Relaxed structures from a DFT study of Zr on Si's site at the intrinsic stacking fault on (111) in Si (Fd-3m)

They can include metastable forms, forms that only their symmetry keeps from distorting, and reference structures, such as a clean host or a free molecule. Many lattices were held, and may come from another functional. Learned potentials proposed many of the starting structures, and made any amorphous part.

A periodic cell with the fault and a point defect at one site (191 Si and 1 Zr atoms), relaxed in r2SCAN:
192
Lattice="11.54 -6.6626 0 0 13.3252 0 0 0 25.1684" pbc="T T T"
Si 9.566 -3.326 2.291
Si 3.826 -0.019 2.325
Si 7.67 -0.006 2.331
Si 11.517 -0.011 2.331
Si 1.894 3.327 2.325
Si 5.745 3.32 2.328
Si 9.591 3.32 2.338
Si 3.827 6.649 2.331
Si 7.668 6.65 2.338
Si 11.514 6.651 2.324
Si 1.901 9.952 2.291
Si 5.747 9.984 2.331
Si 11.482 -4.43 3.054
Si 5.75 -1.12 3.117
Si 9.591 -1.118 3.112
Si 3.818 2.207 3.103
Si 7.663 2.21 3.124
Si 11.518 2.208 3.114
Si 1.903 5.544 3.117
Si 5.743 5.535 3.124
Si 9.594 5.542 3.12
Si 3.825 8.869 3.112
Si 7.668 8.875 3.114
Si 1.902 12.163 3.054
Si 11.441 -4.411 5.386
Si 1.898 12.117 5.386
Si 5.752 -1.126 5.473
Si 9.59 -1.116 5.47
Si 3.784 2.187 5.458
Si 7.653 2.214 5.484
Si 11.511 2.208 5.471
Si 1.899 5.548 5.473
Si 5.742 5.524 5.484
Si 9.601 5.546 5.475
Si 3.827 8.867 5.47
Si 7.665 8.869 5.471
Si 1.762 1.02 5.992
Si 7.676 -2.234 6.262
Si 11.518 -2.219 6.252
Si 5.722 1.089 6.278
Si 9.585 1.106 6.259
Si 3.802 4.415 6.277
Si 7.676 4.434 6.264
Si 11.519 4.423 6.263
Si 1.901 7.768 6.262
Si 5.748 7.752 6.259
Si 9.588 7.768 6.263
Si 3.835 11.089 6.252
Zr 2.641 1.527 8.33
Si 9.733 -5.563 8.615
Si 7.695 -2.215 8.616
Si 11.462 -2.135 8.606
Si 5.771 1.075 8.65
Si 9.62 1.182 8.611
Si 7.687 4.441 8.617
Si 3.814 4.464 8.649
Si 5.832 7.744 8.611
Si 1.928 7.775 8.616
Si 3.88 10.999 8.607
Si 0.046 11.214 8.615
Si 0.301 0.176 9.274
Si 9.61 -3.336 9.402
Si 7.728 0.016 9.411
Si 11.514 0.06 9.402
Si 5.748 3.321 9.423
Si 9.648 3.403 9.391
Si 3.876 6.689 9.411
Si 7.769 6.658 9.391
Si 5.806 9.945 9.402
Si 1.914 9.994 9.402
Si 4.006 -0.232 9.582
Si 1.8 3.588 9.581
Si 0.056 0.035 11.669
Si 5.785 -3.325 11.775
Si 9.628 -3.325 11.776
Si 7.717 0.013 11.784
Si 5.774 3.336 11.796
Si 9.638 3.357 11.764
Si 0.011 6.676 11.775
Si 3.868 6.681 11.784
Si 7.724 6.671 11.764
Si 1.933 10.004 11.776
Si 3.894 -0.014 11.887
Si 1.933 3.383 11.887
Si 9.665 -5.555 12.537
Si 0.02 11.151 12.537
Si 7.707 -2.213 12.569
Si 11.524 -2.194 12.609
Si 1.939 1.122 12.576
Si 5.81 1.122 12.609
Si 9.638 1.135 12.565
Si 3.875 4.474 12.609
Si 7.708 4.453 12.562
Si 1.935 7.784 12.569
Si 5.8 7.782 12.565
Si 3.86 11.081 12.609
Si 9.638 -5.549 14.918
Si 7.7 -2.213 14.942
Si 1.934 1.119 14.946
Si 9.628 1.125 14.938
Si 7.703 4.449 14.936
Si 1.932 7.778 14.942
Si 5.786 7.778 14.938
Si 0.012 11.124 14.918
Si 11.533 -2.205 14.971
Si 5.789 1.12 14.972
Si 3.863 4.456 14.972
Si 3.855 11.094 14.971
Si 5.785 -3.332 15.739
Si 9.617 -3.334 15.732
Si 0.011 0.009 15.731
Si 3.855 0.003 15.734
Si 7.712 0.006 15.738
Si 1.928 3.341 15.734
Si 5.786 3.342 15.746
Si 9.631 3.347 15.719
Si 0.005 6.679 15.739
Si 3.86 6.679 15.738
Si 7.712 6.671 15.719
Si 1.919 9.998 15.732
Si 5.775 -3.331 18.089
Si 9.614 -3.334 18.085
Si 0 0.002 18.083
Si 3.847 0.002 18.084
Si 7.7 0.002 18.088
Si 1.923 3.333 18.084
Si 5.775 3.336 18.094
Si 9.62 3.337 18.075
Si 0.001 6.67 18.089
Si 3.85 6.671 18.088
Si 7.698 6.666 18.075
Si 1.918 9.996 18.085
Si 1.922 -1.108 18.868
Si 5.771 -1.107 18.862
Si 9.62 -1.112 18.868
Si 0 2.222 18.868
Si 3.847 2.223 18.867
Si 7.7 2.224 18.867
Si 11.537 2.225 18.872
Si 1.925 5.554 18.862
Si 5.774 5.559 18.867
Si 9.617 5.554 18.865
Si 3.846 8.89 18.869
Si 7.694 8.881 18.872
Si 11.532 -4.445 21.222
Si 5.76 -1.11 21.213
Si 9.61 -1.113 21.222
Si 3.839 2.219 21.221
Si 7.69 2.22 21.221
Si 11.531 2.219 21.224
Si 1.917 5.547 21.213
Si 9.608 5.549 21.219
Si 5.766 5.553 21.221
Si 3.839 8.883 21.222
Si 7.685 8.88 21.224
Si 1.915 12.212 21.222
Si 7.68 -2.22 21.995
Si 11.534 -2.224 22.003
Si 1.915 1.108 22.006
Si 5.764 1.109 22.001
Si 9.609 1.107 22.008
Si 3.84 4.44 22.001
Si 7.686 4.44 22.007
Si 11.529 4.439 22.005
Si 1.915 7.764 21.995
Si 5.761 7.772 22.008
Si 9.607 7.768 22.005
Si 3.839 11.104 22.003
Si 7.667 -2.22 24.344
Si 1.909 7.754 24.344
Si 11.524 -2.227 24.356
Si 1.907 1.104 24.36
Si 5.756 1.105 24.355
Si 9.601 1.104 24.362
Si 3.833 4.436 24.354
Si 7.678 4.436 24.361
Si 11.521 4.433 24.358
Si 5.754 7.767 24.362
Si 9.597 7.765 24.358
Si 3.831 11.097 24.356
Si 9.586 -3.33 25.116
Si 3.833 -0.005 25.139
Si 7.676 -0.005 25.143
Si 11.525 -0.009 25.143
Si 1.91 3.326 25.139
Si 5.753 3.324 25.14
Si 9.598 3.323 25.15
Si 3.832 6.654 25.143
Si 7.675 6.655 25.15
Si 11.521 6.655 25.141
Si 1.907 9.971 25.116
Si 5.753 9.989 25.143

A periodic cell with the fault and a point defect at one site (191 Si and 1 Zr atoms), relaxed in r2SCAN:
192
Lattice="11.54 -6.6626 0 0 13.3252 0 0 0 25.1684" pbc="T T T"
Si 5.767 -3.327 2.327
Si 7.689 0.001 2.327
Si 9.616 3.335 2.327
Si 0 6.661 2.327
Si 3.843 6.661 2.327
Si 7.695 6.663 2.327
Si 9.637 -3.343 2.359
Si 0.009 0.007 2.356
Si 3.835 0.007 2.355
Si 1.922 3.32 2.356
Si 5.747 3.32 2.359
Si 1.922 10.02 2.359
Si 7.691 -4.439 3.107
Si 5.765 -1.107 3.116
Si 9.613 -1.11 3.106
Si 7.693 2.224 3.106
Si 1.922 5.55 3.116
Si 5.77 5.553 3.107
Si 9.618 5.555 3.117
Si 0 8.883 3.107
Si 3.844 8.883 3.106
Si 1.922 -1.086 3.19
Si 0.018 2.211 3.191
Si 3.825 2.211 3.19
Si 7.69 -4.44 5.457
Si 5.768 -1.109 5.471
Si 9.613 -1.108 5.457
Si 7.694 2.223 5.457
Si 11.538 2.22 5.457
Si 1.922 5.553 5.472
Si 5.77 5.554 5.457
Si 9.615 5.553 5.472
Si 3.845 8.882 5.456
Si 1.922 -1.02 5.572
Si 0.075 2.177 5.572
Si 3.768 2.177 5.571
Si 9.615 -5.543 6.236
Si 7.693 -2.221 6.244
Si 11.531 -2.224 6.235
Si 5.769 1.12 6.235
Si 9.615 1.112 6.243
Si 3.852 4.439 6.235
Si 7.69 4.442 6.245
Si 1.922 7.776 6.244
Si 5.768 7.774 6.243
Si 0.006 11.102 6.235
Si 3.838 11.101 6.235
Si 1.922 1.112 6.676
Si 7.692 -2.22 8.598
Si 11.466 -2.131 8.578
Si 5.881 1.13 8.577
Si 9.614 1.111 8.594
Si 11.497 4.336 8.578
Si 7.692 4.443 8.598
Si 3.916 4.531 8.578
Si 1.921 7.774 8.598
Si 5.767 7.774 8.594
Si 9.502 7.792 8.578
Si 3.886 10.999 8.577
Si 4.123 -0.159 9.34
Si 1.921 3.651 9.341
Si 11.259 6.503 9.343
Si 9.609 -3.326 9.395
Si 7.744 -0.013 9.398
Si 11.522 0.054 9.398
Si 5.774 3.336 9.395
Si 9.577 3.293 9.398
Si 3.859 6.716 9.398
Si 7.638 6.651 9.398
Si 1.922 9.988 9.395
Si 5.806 9.955 9.398
Zr 1.921 1.111 9.624
Si 3.907 -0.035 11.701
Si 1.921 3.406 11.702
Si 11.475 6.628 11.703
Si 9.605 -3.324 11.762
Si 7.698 0.003 11.765
Si 11.534 0.007 11.765
Si 5.778 3.339 11.761
Si 9.612 3.327 11.765
Si 3.849 6.67 11.765
Si 7.685 6.665 11.765
Si 1.921 9.984 11.761
Si 5.77 9.989 11.765
Si 1.921 1.112 12.464
Si 9.607 -5.541 12.553
Si 7.685 -2.216 12.563
Si 11.525 -2.219 12.553
Si 5.775 1.122 12.553
Si 9.615 1.112 12.569
Si 3.857 4.444 12.553
Si 7.697 4.447 12.564
Si 1.921 7.767 12.563
Si 5.768 7.775 12.57
Si 0.003 11.094 12.553
Si 3.839 11.095 12.553
Si 9.61 -5.548 14.925
Si 7.691 -2.219 14.935
Si 11.534 -2.217 14.925
Si 1.921 1.112 14.877
Si 5.772 1.115 14.925
Si 9.615 1.112 14.939
Si 3.849 4.446 14.925
Si 7.692 4.443 14.935
Si 11.538 4.438 14.925
Si 1.921 7.774 14.935
Si 5.768 7.775 14.939
Si 3.845 11.101 14.925
Si 11.538 -6.661 15.695
Si 5.768 -3.329 15.725
Si 9.615 -3.329 15.722
Si 3.844 0.002 15.695
Si 7.691 0.002 15.724
Si 11.539 0.002 15.725
Si 1.922 3.333 15.695
Si 5.768 3.333 15.722
Si 9.615 3.333 15.725
Si 3.845 6.665 15.725
Si 7.691 6.664 15.725
Si 1.922 9.996 15.722
Si 5.767 -3.329 18.079
Si 9.615 -3.33 18.077
Si 0.004 0.005 18.06
Si 3.839 0.005 18.06
Si 7.69 0.002 18.079
Si 11.538 0 18.079
Si 1.921 3.326 18.06
Si 5.768 3.333 18.077
Si 9.616 3.334 18.079
Si 3.845 6.663 18.079
Si 7.693 6.664 18.079
Si 1.922 9.995 18.077
Si 7.692 -4.44 18.864
Si 1.921 -1.107 18.856
Si 5.763 -1.106 18.858
Si 9.614 -1.109 18.864
Si 0 2.222 18.856
Si 3.843 2.222 18.856
Si 7.691 2.223 18.864
Si 1.922 5.548 18.858
Si 5.769 5.553 18.864
Si 9.62 5.556 18.858
Si -0.001 8.885 18.864
Si 3.844 8.885 18.864
Si 7.693 -4.441 21.221
Si 1.922 -1.106 21.215
Si 5.766 -1.108 21.219
Si 9.616 -1.11 21.221
Si 0.001 2.221 21.215
Si 3.842 2.221 21.215
Si 7.69 2.222 21.221
Si 11.539 2.224 21.221
Si 1.922 5.551 21.219
Si 5.767 5.552 21.221
Si 9.617 5.555 21.219
Si 3.845 8.887 21.221
Si 9.619 -5.55 22.007
Si 3.843 -2.216 22.006
Si 7.693 -2.22 22.007
Si 1.922 1.112 22.007
Si 5.765 1.112 22.006
Si 9.615 1.112 22.004
Si 0 4.44 22.007
Si 3.844 4.44 22.007
Si 7.69 4.442 22.008
Si 1.922 7.776 22.008
Si 5.769 7.775 22.004
Si 0.001 11.109 22.007
Si 9.621 -5.552 24.365
Si 3.843 -2.214 24.365
Si 7.699 -2.224 24.367
Si 1.921 1.112 24.365
Si 5.762 1.111 24.365
Si 9.615 1.112 24.36
Si 0.002 4.438 24.365
Si 3.841 4.438 24.365
Si 7.685 4.439 24.367
Si 1.922 7.782 24.367
Si 5.768 7.774 24.36
Si 0 11.111 24.365
Si 5.768 -3.328 25.141
Si 7.69 0.001 25.141
Si 9.616 3.334 25.142
Si 0 6.663 25.142
Si 3.844 6.663 25.142
Si 7.694 6.664 25.142
Si 9.625 -3.336 25.163
Si 0.003 0.004 25.163
Si 3.841 0.004 25.162
Si 1.922 3.328 25.162
Si 5.759 3.327 25.163
Si 1.922 10.007 25.163

A periodic cell with the fault and a point defect at one site (191 Si and 1 Zr atoms), relaxed in r2SCAN:
192
Lattice="11.54 -6.6626 0 0 13.3252 0 0 0 25.1684" pbc="T T T"
Si 5.741 3.315 0.002
Si 9.563 -3.318 2.266
Si 3.841 0.003 2.321
Si 7.675 -0.001 2.331
Si 11.527 -0.011 2.328
Si 1.923 3.326 2.32
Si 9.59 3.321 2.337
Si 3.836 6.648 2.331
Si 7.67 6.645 2.337
Si 11.524 6.653 2.316
Si 1.908 9.941 2.266
Si 5.754 9.989 2.328
Si 5.705 3.294 2.369
Si 11.489 -4.414 2.994
Si 1.922 12.157 2.995
Si 5.757 -1.117 3.118
Si 9.599 -1.113 3.108
Si 7.658 2.218 3.126
Si 11.522 2.212 3.104
Si 1.91 5.545 3.117
Si 5.749 5.524 3.127
Si 9.606 5.547 3.108
Si 3.835 8.87 3.108
Si 7.676 8.873 3.104
Si 3.78 2.183 3.219
Si 11.397 -4.203 5.293
Si 2.058 11.973 5.294
Si 5.78 -1.099 5.475
Si 9.583 -1.059 5.469
Si 7.618 2.226 5.483
Si 11.521 2.203 5.463
Si 5.736 5.485 5.483
Si 1.937 5.556 5.475
Si 9.636 5.564 5.462
Si 3.874 8.829 5.469
Si 7.668 8.877 5.462
Si 3.536 2.042 5.6
Si 9.623 -5.513 6.223
Si 0.037 11.09 6.223
Si 7.695 -2.22 6.257
Si 11.509 -2.108 6.264
Si 5.652 1.126 6.256
Si 9.561 1.145 6.252
Si 3.8 4.332 6.256
Si 7.696 4.444 6.256
Si 5.772 7.709 6.252
Si 1.924 7.775 6.257
Si 3.929 11.021 6.264
Zr 1.199 0.693 6.538
Si 9.67 -5.527 8.596
Si 3.87 -2.217 8.619
Si 7.714 -2.202 8.612
Si 5.801 1.121 8.609
Si 9.643 1.137 8.605
Si 0.014 4.46 8.619
Si 3.87 4.464 8.61
Si 7.71 4.452 8.608
Si 1.95 7.782 8.612
Si 5.806 7.783 8.605
Si 0.048 11.139 8.596
Si 2.096 1.21 8.855
Si 5.798 -3.323 9.402
Si 9.638 -3.312 9.404
Si 0.073 0.042 9.418
Si 7.726 0.023 9.401
Si 5.786 3.341 9.408
Si 9.648 3.364 9.388
Si 0.021 6.683 9.402
Si 3.883 6.68 9.401
Si 7.736 6.674 9.388
Si 1.95 10.003 9.404
Si 3.947 -0.024 9.488
Si 1.952 3.431 9.489
Si 5.796 -3.322 11.776
Si 9.64 -3.317 11.777
Si 0.033 0.019 11.793
Si 3.899 -0.005 11.839
Si 7.721 0.015 11.775
Si 5.79 3.343 11.78
Si 1.945 3.38 11.839
Si 9.642 3.351 11.764
Si 0.021 6.68 11.776
Si 3.873 6.68 11.775
Si 7.723 6.675 11.764
Si 1.948 10.008 11.777
Si 9.639 -5.537 12.567
Si 3.873 -2.228 12.594
Si 7.716 -2.207 12.568
Si 1.96 1.132 12.576
Si 5.811 1.128 12.593
Si 9.64 1.13 12.563
Si 0.007 4.469 12.594
Si 3.882 4.469 12.594
Si 7.716 4.455 12.561
Si 1.946 7.786 12.568
Si 5.799 7.784 12.564
Si 0.024 11.117 12.567
Si 9.634 -5.543 14.941
Si 7.707 -2.211 14.941
Si 1.939 1.12 14.945
Si 9.632 1.123 14.936
Si 7.71 4.452 14.935
Si 1.939 7.781 14.941
Si 5.789 7.781 14.937
Si 0.016 11.115 14.941
Si 3.862 -2.222 14.959
Si 5.792 1.123 14.958
Si 0.007 4.456 14.959
Si 3.868 4.455 14.958
Si 5.788 -3.328 15.733
Si 9.626 -3.324 15.735
Si 0.015 0.009 15.731
Si 3.862 0.007 15.73
Si 7.714 0.008 15.733
Si 1.937 3.342 15.73
Si 5.79 3.343 15.74
Si 9.631 3.342 15.726
Si 0.012 6.677 15.733
Si 3.864 6.676 15.733
Si 7.709 6.67 15.726
Si 1.934 9.999 15.736
Si 5.777 -3.329 18.084
Si 9.62 -3.33 18.087
Si 0.003 0.002 18.085
Si 3.85 0.004 18.08
Si 7.702 0.003 18.084
Si 1.928 3.332 18.08
Si 5.779 3.337 18.09
Si 9.622 3.335 18.079
Si 0.005 6.668 18.084
Si 3.854 6.669 18.084
Si 7.699 6.665 18.079
Si 1.926 9.996 18.087
Si 7.697 -4.442 18.868
Si 1.927 -1.108 18.867
Si 5.773 -1.106 18.858
Si 9.623 -1.108 18.867
Si 0.004 2.223 18.867
Si 3.852 2.224 18.865
Si 7.701 2.224 18.868
Si 1.929 5.553 18.858
Si 5.776 5.557 18.868
Si 9.618 5.553 18.867
Si 0.002 8.887 18.868
Si 3.852 8.888 18.867
Si 11.535 -4.445 21.221
Si 5.761 -1.107 21.208
Si 9.614 -1.111 21.219
Si 3.844 2.22 21.218
Si 7.692 2.22 21.221
Si 11.535 2.218 21.22
Si 1.921 5.543 21.208
Si 9.607 5.547 21.222
Si 5.768 5.552 21.221
Si 3.845 8.881 21.22
Si 7.688 8.882 21.22
Si 1.918 12.213 21.221
Si 7.68 -2.217 21.986
Si 11.537 -2.223 22
Si 1.92 1.109 22.004
Si 5.767 1.11 22
Si 9.613 1.109 22.007
Si 3.845 4.44 22
Si 7.684 4.436 22.016
Si 11.532 4.439 22.001
Si 1.92 7.76 21.986
Si 5.766 7.771 22.007
Si 9.61 7.768 22.001
Si 3.843 11.103 22
Si 7.663 -2.213 24.332
Si 1.914 7.744 24.332
Si 11.527 -2.228 24.353
Si 1.916 1.106 24.358
Si 5.759 1.108 24.354
Si 9.606 1.105 24.361
Si 3.838 4.434 24.354
Si 7.668 4.428 24.376
Si 11.524 4.431 24.354
Si 5.76 7.767 24.361
Si 9.599 7.765 24.354
Si 3.834 11.097 24.353
Si 9.58 -3.325 25.096
Si 3.841 -0.005 25.137
Si 7.679 -0.002 25.142
Si 11.529 -0.009 25.139
Si 1.916 3.329 25.137
Si 9.6 3.325 25.149
Si 3.838 6.652 25.142
Si 7.679 6.652 25.149
Si 11.528 6.656 25.132
Si 1.91 9.959 25.096
Si 5.757 9.989 25.14

A periodic cell with the fault and a point defect at one site (191 Si and 1 Zr atoms), relaxed in r2SCAN:
192
Lattice="11.54 -6.6626 0 0 13.3252 0 0 0 25.1684" pbc="T T T"
Si 9.595 -3.321 2.29
Si 3.852 -0.005 2.329
Si 7.694 -0.001 2.33
Si 11.539 -0.002 2.33
Si 1.923 3.336 2.33
Si 5.791 3.341 2.289
Si 9.617 3.328 2.33
Si 3.848 6.661 2.331
Si 7.692 6.661 2.33
Si 11.534 6.658 2.33
Si 1.923 9.968 2.29
Si 5.769 9.991 2.33
Si 11.511 -4.427 3.064
Si 5.773 -1.114 3.117
Si 9.616 -1.113 3.115
Si 3.875 2.236 3.063
Si 7.694 2.22 3.115
Si 5.771 5.55 3.116
Si 9.613 5.548 3.117
Si 1.923 5.554 3.118
Si 0.001 8.881 3.115
Si 3.846 8.881 3.115
Si 7.692 8.882 3.115
Si 1.923 12.18 3.063
Si 11.332 -4.324 5.386
Si 4.054 2.339 5.386
Si 1.922 11.971 5.385
Si 5.772 -1.114 5.472
Si 9.596 -1.088 5.474
Si 7.724 2.224 5.475
Si 11.53 2.189 5.475
Si 9.613 5.548 5.472
Si 1.923 5.553 5.472
Si 5.79 5.574 5.475
Si 3.857 8.852 5.475
Si 7.662 8.888 5.475
Zr 1.922 1.106 6.228
Si 7.693 -2.222 6.263
Si 11.515 -2.173 6.265
Si 5.824 1.105 6.265
Si 9.617 1.108 6.263
Si 7.693 4.439 6.263
Si 11.508 4.394 6.265
Si 3.871 4.489 6.265
Si 1.924 7.771 6.263
Si 5.77 7.771 6.263
Si 9.561 7.768 6.265
Si 3.877 11.056 6.265
Si 9.614 -5.55 8.621
Si 7.689 -2.22 8.618
Si 11.535 -2.223 8.622
Si 5.771 1.112 8.622
Si 9.617 1.109 8.617
Si 3.85 4.439 8.622
Si 7.696 4.441 8.618
Si 1.923 7.767 8.618
Si 5.77 7.771 8.617
Si 0.002 11.099 8.622
Si 3.843 11.099 8.622
Si 1.922 1.11 8.831
Si 9.612 -3.331 9.411
Si 3.872 -0.017 9.449
Si 7.694 0 9.409
Si 11.538 -0.003 9.409
Si 5.773 3.331 9.411
Si 9.618 3.328 9.409
Si 1.923 3.361 9.45
Si 11.513 6.646 9.45
Si 3.849 6.66 9.409
Si 7.693 6.662 9.409
Si 1.923 9.987 9.411
Si 5.768 9.991 9.409
Si 9.618 -3.334 11.784
Si 3.864 -0.012 11.813
Si 7.696 -0.003 11.782
Si 1.923 3.35 11.813
Si 5.769 3.329 11.784
Si 9.615 3.328 11.782
Si 0 6.663 11.782
Si 3.847 6.663 11.782
Si 7.692 6.66 11.782
Si 11.523 6.651 11.813
Si 1.924 9.993 11.784
Si 5.772 9.991 11.782
Si 7.694 -2.223 12.574
Si 11.532 -2.215 12.587
Si 1.924 1.108 12.569
Si 5.78 1.111 12.587
Si 9.616 1.109 12.573
Si 3.854 4.447 12.587
Si 7.692 4.439 12.573
Si 11.537 4.43 12.587
Si 1.923 7.772 12.574
Si 5.77 7.771 12.573
Si 9.607 7.774 12.587
Si 3.849 11.092 12.586
Si 7.693 -2.222 14.945
Si 1.924 1.108 14.94
Si 9.617 1.109 14.944
Si 7.694 4.44 14.945
Si 1.924 7.77 14.946
Si 5.77 7.771 14.944
Si 11.537 -2.221 14.954
Si 5.774 1.111 14.954
Si 3.851 4.442 14.954
Si 9.613 7.773 14.954
Si 0.001 11.098 14.954
Si 3.847 11.098 14.954
Si 9.615 -3.331 15.74
Si 0.002 -0.001 15.731
Si 3.847 -0.002 15.731
Si 7.697 -0.002 15.735
Si 1.924 3.329 15.731
Si 5.774 3.331 15.74
Si 9.615 3.328 15.735
Si 0 6.663 15.735
Si 3.848 6.663 15.735
Si 7.692 6.66 15.735
Si 1.924 9.989 15.74
Si 5.773 9.99 15.735
Si 9.616 -3.333 18.09
Si 0.002 -0.001 18.082
Si 3.846 -0.001 18.082
Si 7.695 -0.002 18.086
Si 1.924 3.328 18.082
Si 5.772 3.33 18.09
Si 9.616 3.329 18.086
Si 0 6.662 18.086
Si 3.848 6.662 18.086
Si 7.692 6.66 18.086
Si 1.924 9.991 18.091
Si 5.772 9.991 18.086
Si 1.924 -1.112 18.868
Si 5.769 -1.111 18.861
Si 9.618 -1.111 18.87
Si 0.001 2.219 18.868
Si 3.847 2.219 18.868
Si 7.695 2.218 18.87
Si 1.924 5.548 18.861
Si 5.77 5.551 18.87
Si 9.619 5.552 18.861
Si -0.001 8.882 18.87
Si 3.849 8.882 18.87
Si 7.694 8.881 18.87
Si 1.924 -1.111 21.222
Si 5.767 -1.11 21.212
Si 9.617 -1.111 21.222
Si 0.001 2.219 21.222
Si 3.846 2.219 21.222
Si 7.695 2.219 21.222
Si 1.924 5.546 21.212
Si 5.771 5.551 21.222
Si 9.621 5.553 21.212
Si 0 8.881 21.222
Si 3.848 8.881 21.223
Si 7.693 8.881 21.222
Si 3.848 -2.222 22.002
Si 7.688 -2.219 21.994
Si 1.924 1.109 22.009
Si 5.77 1.108 22.002
Si 9.617 1.109 22.008
Si 0.002 4.44 22.002
Si 3.846 4.441 22.002
Si 7.7 4.444 21.994
Si 1.924 7.764 21.994
Si 5.771 7.771 22.008
Si 9.618 7.77 22.002
Si 0 11.103 22.002
Si 7.681 -2.216 24.343
Si 7.706 4.447 24.343
Si 1.923 7.757 24.343
Si 11.539 -2.222 24.355
Si 1.923 1.109 24.364
Si 5.771 1.109 24.355
Si 9.617 1.108 24.361
Si 3.848 4.441 24.355
Si 5.77 7.771 24.361
Si 9.616 7.772 24.355
Si 0 11.101 24.355
Si 3.847 11.101 24.355
Si 9.602 -3.325 25.114
Si 3.849 -0.003 25.143
Si 7.692 -0.001 25.143
Si 1.924 3.332 25.143
Si 5.786 3.338 25.114
Si 9.619 3.33 25.143
Si 0 6.659 25.143
Si 3.847 6.659 25.143
Si 7.695 6.662 25.143
Si 11.539 6.66 25.143
Si 1.924 9.975 25.114
Si 5.768 9.993 25.143
